Relaxed point defects in RaAcI5 (P21/m)

Each is one defect in a periodic cell, named by the atoms that it adds and removes. Nearby atoms may have rearranged, and its site needn't be the most stable one. Unless it was free, the lattice is the bulk crystal's, which may come from another functional.

Te in place of one I atom (Ac8I39Ra8Te, charge -1), relaxed in r2SCAN+rVV10:
56
Lattice="8.8263 -9.9663 0.0334 8.8263 9.9663 0.0334 0.4517 0 15.0147" pbc="T T T"
I 7.31 -6.257 1.083
I 7.278 -1.264 1.078
I 16.134 -1.23 1.121
I 7.289 3.769 1.074
I 12.085 -6.269 2.107
I 3.261 -1.195 2.092
I 12.077 -1.224 2.071
I 12.087 3.713 2.065
Ra 9.372 -3.746 2.374
Ra 9.328 1.252 2.375
Ra 9.392 6.243 2.366
Ra 9.38 -8.719 2.454
I 5.913 -3.713 4.314
I 6.021 1.244 4.304
I 5.917 6.22 4.316
I 14.75 1.246 4.351
I 9.423 -6.136 5.116
I 9.481 -1.249 5.121
I 9.495 3.761 5.107
I 9.419 8.636 5.12
Ac 12.79 3.769 5.245
Ac 12.777 -1.268 5.253
Ac 3.911 -1.149 5.33
Ac 3.926 3.65 5.31
Te 3.012 1.256 7.256
I 11.818 1.257 7.32
I 11.798 -3.718 7.358
I 11.804 6.211 7.364
I 6.335 -6.231 7.738
I 6.364 -1.338 7.748
I 15.151 -1.243 7.774
I 6.372 3.829 7.752
Ac 5.258 1.245 9.639
Ac 5.338 -3.759 9.835
Ac 14.19 1.247 9.838
Ac 14.155 -3.718 9.863
I 8.607 1.238 9.919
I 8.654 -8.732 9.968
I 8.645 -3.769 9.992
I 8.636 6.262 9.979
I 12.197 -6.19 10.797
I 3.374 -1.289 10.763
I 12.169 -1.211 10.752
I 12.168 3.705 10.753
Ra 8.781 -6.25 12.714
Ra 8.656 -1.232 12.691
Ra 8.667 3.716 12.684
Ra 8.761 8.728 12.718
I 5.969 1.254 12.913
I 6.022 -3.817 13.021
I 14.837 1.246 13.028
I 6.006 6.279 13.017
I 10.786 -3.696 13.984
I 1.997 1.23 14.006
I 10.76 1.241 13.98
I 10.792 6.188 13.976

Te in place of one I atom (Ac8I39Ra8Te, charge +1), loosely relaxed in r2SCAN+rVV10:
56
Lattice="8.8263 -9.9663 0.0334 8.8263 9.9663 0.0334 0.4517 0 15.0147" pbc="T T T"
I 7.318 -6.184 1.083
I 16.01 -1.342 1.062
I 7.194 -1.134 1.067
I 7.215 3.743 1.061
I 3.184 -1.255 1.745
I 12.085 -1.211 2.028
I 12.118 3.795 2.071
Ra 9.289 -3.556 2.249
Ra 9.217 -8.838 2.286
Ra 9.406 1.301 2.318
Ra 9.329 6.183 2.299
I 11.683 -6.195 2.599
I 6.015 1.225 4.15
I 6.082 -3.83 4.322
I 14.791 1.262 4.333
I 5.997 6.193 4.344
Ac 4.006 -1.34 4.822
I 9.539 8.658 4.978
I 9.476 -1.238 5.103
I 9.462 3.729 5.105
Ac 12.794 -1.266 5.198
Ac 12.747 3.721 5.253
Ac 4.246 3.624 5.481
I 10.034 -7.396 6.472
I 11.839 6.315 7.194
I 11.822 -3.746 7.26
Te 3.328 0.85 7.256
I 11.794 1.224 7.292
I 6.323 -6.195 7.706
I 15.17 -1.189 7.718
I 6.017 -0.887 7.675
I 6.48 3.721 7.939
Ac 5.277 -3.665 9.756
Ac 14.193 -3.643 9.823
I 8.536 -3.504 9.815
Ac 14.163 1.279 9.828
I 8.639 -8.725 9.984
I 8.564 1.185 10.05
I 8.67 6.337 9.951
Ac 5.26 1.378 10.115
I 12.045 -6.093 10.636
I 12.164 -1.2 10.708
I 12.144 3.785 10.651
I 3.358 -1.22 10.855
Ra 8.679 -6.162 12.65
Ra 8.665 -1.216 12.721
Ra 8.744 3.771 12.694
Ra 8.703 8.745 12.699
I 5.99 -3.758 12.934
I 14.812 1.293 13.014
I 5.983 6.208 12.955
I 5.98 1.361 13.209
I 10.788 -3.691 13.939
I 1.924 1.328 13.932
I 10.798 6.235 13.946
I 10.806 1.256 13.952

Te in place of one I atom (Ac8I39Ra8Te, atomic moments summing to 0.6 μB), relaxed in r2SCAN+rVV10:
56
Lattice="8.8263 -9.9663 0.0334 8.8263 9.9663 0.0334 0.4517 0 15.0147" pbc="T T T"
I 7.317 -6.237 1.064
I 7.272 -1.234 1.11
I 16.134 -1.245 1.1
I 7.269 3.708 1.1
I 3.24 -1.263 2.019
I 12.064 -6.229 2.057
I 12.092 -1.249 2.068
I 12.096 3.737 2.066
Ra 9.373 -8.728 2.382
Ra 9.359 -3.73 2.363
Ra 9.382 1.242 2.361
Ra 9.351 6.212 2.358
I 5.95 -3.771 4.316
I 14.762 1.245 4.344
I 5.936 6.251 4.311
I 5.898 1.236 4.383
I 9.448 -6.228 5.139
I 9.466 -1.242 5.102
I 9.462 3.715 5.114
I 9.448 8.706 5.137
Ac 3.902 -1.298 5.203
Ac 12.765 -1.239 5.247
Ac 12.764 3.73 5.247
Ac 3.901 3.773 5.209
Te 3.091 1.237 7.223
I 11.788 -3.706 7.339
I 11.8 1.245 7.332
I 11.784 6.189 7.344
I 6.328 -6.223 7.723
I 6.271 -1.254 7.751
I 15.154 -1.263 7.753
I 6.275 3.73 7.753
Ac 5.337 -3.761 9.822
Ac 14.222 1.241 9.803
I 8.737 -8.725 9.874
Ac 14.161 -3.727 9.852
Ac 5.291 1.237 9.853
I 8.635 -3.715 9.959
I 8.597 1.233 9.971
I 8.631 6.201 9.963
I 3.345 -1.29 10.749
I 12.199 -1.21 10.746
I 12.193 3.691 10.744
I 12.166 -6.203 10.77
Ra 8.781 -6.226 12.687
Ra 8.692 -1.246 12.721
Ra 8.695 3.719 12.712
Ra 8.77 8.699 12.688
I 6.022 -3.789 13.002
I 5.98 1.247 13.039
I 14.918 1.24 12.974
I 6.023 6.251 12.997
I 10.807 -3.702 13.989
I 1.985 1.233 13.96
I 10.805 1.24 13.976
I 10.8 6.181 13.986
